Relaxed structures: I-42d MgGeP2(110) on P63/mmc InGaO3(10-12)

2 cells of MgGeP2(110) on 2 of InGaO3(10-12), with [1-1-1] along [1-210]; the film is strained by +3.5% and −0.5% in the plane and −0.9% along its normal. The learned potential PET-MAD placed the film on the substrate, for up to three pairs of terminations. DFT then relaxed up to 6 Å on each side of the interface, with the rest of the substrate held and the rest of the film rigid, and the same atoms of each slab alone.

The strained slab of I-42d MgGeP2(110) alone (18 Ge, 18 Mg and 36 P atoms), relaxed in r2SCAN+rVV10:
72
Lattice="-6.643 0 0 -3.3215 -13.3323 0 0 0 30.24" pbc="T T F"
P -6.274 -13.102 6.703
P -7.934 -6.436 6.703
P -3.576 -9.466 7.08
P -5.236 -2.8 7.08
Mg -5.873 -10.668 7.364
Mg -7.534 -4.002 7.364
Ge -3.188 -7.19 7.504
Ge -4.849 -0.524 7.504
P -9.627 -12.764 8.907
P -4.644 -6.098 8.907
Mg -6.99 -7.114 8.996
Mg -2.007 -0.448 8.996
Ge -2.783 -10.4 9.056
Ge -4.443 -3.735 9.056
P -7.219 -9.663 9.227
P -2.237 -2.997 9.227
P -3.899 -9.665 10.984
P -5.56 -2.999 10.984
Ge -6.107 -10.41 11.127
Mg -3.647 -7.097 11.084
Ge -1.125 -3.744 11.127
Mg -5.308 -0.43 11.084
P -6.255 -12.772 11.19
P -7.915 -6.106 11.19
P -7.099 -9.43 12.997
P -2.117 -2.763 12.997
Mg -2.799 -10.434 13.121
Ge -6.965 -7.073 13.108
Mg -4.46 -3.768 13.121
Ge -1.982 -0.407 13.108
P -9.741 -12.998 13.229
P -4.758 -6.332 13.229
P -6.419 -12.997 15.012
P -8.079 -6.33 15.012
Mg -6.12 -10.43 15.119
Ge -3.643 -7.073 15.132
Mg -1.138 -3.764 15.119
Ge -5.303 -0.407 15.132
P -3.777 -9.43 15.243
P -5.437 -2.764 15.243
P -9.59 -12.762 17.023
P -4.608 -6.096 17.023
Ge -2.813 -10.406 17.134
Mg -6.951 -7.101 17.147
Ge -4.474 -3.74 17.134
Mg -1.969 -0.435 17.147
P -7.25 -9.665 17.255
P -2.267 -2.999 17.255
Ge -6.125 -10.426 19.142
P -3.913 -9.683 19.068
Mg -3.639 -7.093 19.142
Ge -1.143 -3.76 19.142
P -5.573 -3.017 19.068
Mg -5.299 -0.427 19.142
P -6.262 -12.785 19.28
P -7.923 -6.119 19.28
P -7.106 -9.451 21.022
P -2.123 -2.784 21.022
Ge -6.95 -7.095 21.189
Ge -1.968 -0.429 21.189
P -9.731 -12.984 21.34
Mg -2.796 -10.425 21.275
P -4.748 -6.318 21.34
Mg -4.457 -3.759 21.275
Ge -3.402 -7.512 22.759
Ge -5.063 -0.846 22.759
Mg -5.85 -10.614 22.869
Mg -7.511 -3.948 22.869
P -6.331 -13.183 23.193
P -7.992 -6.517 23.193
P -3.653 -9.554 23.537
P -5.314 -2.888 23.537
